Relaxed structures from a DFT study of gaseous Te(vinyl)2; name: divinyltellurium

They can include metastable forms and fragments. An ion may have rearranged or come apart. Learned potentials proposed many of the starting structures.

The neutral form of Te(vinyl)2 (4 C, 6 H and 1 Te atoms, singlet), relaxed in ωB97X-D3(BJ):
11
pbc="F F F"
Te -0.798 -0.504 -1.528
C 2.11 -0.686 -0.747
C 0.869 -0.924 -0.348
H 2.325 -0.186 -1.686
H 2.961 -0.99 -0.143
H 0.665 -1.414 0.599
C -1.287 1.029 1.062
C -1.829 0.542 -0.045
H -1.897 1.54 1.8
H -0.226 0.943 1.274
H -2.892 0.652 -0.239

The cation of Te(vinyl)2 (4 C, 6 H and 1 Te atoms, charge +1, doublet), relaxed in ωB97X-D3(BJ):
11
pbc="F F F"
Te 0.525 -0.673 -0.702
C -1.837 -2.104 0.319
C -1.176 -0.946 0.398
H -2.742 -2.261 0.898
H -1.514 -2.927 -0.311
H -1.496 -0.123 1.027
C 2.032 1.853 -0.581
C 0.953 1.232 -0.098
H 2.27 2.865 -0.268
H 2.71 1.392 -1.293
H 0.274 1.69 0.613

The anion of Te(vinyl)2 (4 C, 6 H and 1 Te atoms, charge -1, doublet), relaxed in ωB97X-D3(BJ):
11
pbc="F F F"
Te -0.588 -0.992 -0.109
C 2.435 -1.03 -1.202
C 1.645 -1.357 -0.18
H 2.014 -0.663 -2.138
H 3.525 -1.106 -1.157
H 2.102 -1.692 0.754
C -2.192 1.443 1.248
C -1.991 0.771 0.115
H -2.778 2.364 1.296
H -1.763 1.093 2.187
H -2.409 1.168 -0.814
